Relaxed surfaces of TeSeCd2 (I-42d)

Miller indices refer to the conventional cell with roughly a = 6.3 Å, c = 12.5 Å. A slab's termination, or an adsorbate's site, needn't be the most stable one. Unless it was free, the lattice is the bulk crystal's, which may come from another functional.

A (110) slab with S added as an adsorbate (8 Cd, 1 S, 4 Se and 4 Te atoms), relaxed in r2SCAN+rVV10 with the first 8 atoms held:
17
Lattice="7.7184 0 0 -2.5577 7.2823 0 0 0 21.271" pbc="T T F"
Te 3.868 0.02 5.759
Se 6.373 3.663 5.846
Cd -1.032 6.113 6.611
Cd 4.158 2.615 6.711
Cd -0.036 2.874 7.965
Cd 2.387 6.395 8.164
Te 7.598 0.092 8.422
Se 2.466 3.718 8.367
Se 3.692 0.038 10.358
Te 6.379 3.715 10.391
Cd 3.738 2.736 10.493
Cd -1.385 6.52 10.852
Cd 0.159 2.393 12.31
Cd 2.611 6.484 12.332
S 2.745 2.564 12.788
Se 4.998 7.195 12.993
Te 1.566 4.427 13.919

A (110) slab (8 Cd, 4 Se and 4 Te atoms), relaxed in r2SCAN+rVV10 with the first 8 atoms held:
16
Lattice="7.7184 0 0 -2.5577 7.2823 0 0 0 21.271" pbc="T T F"
Te 3.868 0.02 5.759
Se 6.373 3.663 5.846
Cd -1.032 6.113 6.611
Cd 4.158 2.615 6.711
Cd -0.036 2.874 7.965
Cd 2.387 6.395 8.164
Te 7.598 0.092 8.422
Se 2.466 3.718 8.367
Se 3.738 0.068 10.411
Te 6.313 3.721 10.357
Cd 3.656 2.746 10.609
Cd -1.324 6.503 10.811
Cd 2.859 6.251 12.084
Cd 0.236 2.456 12.171
Se 7.646 0.005 12.934
Te 2.582 3.648 13.021
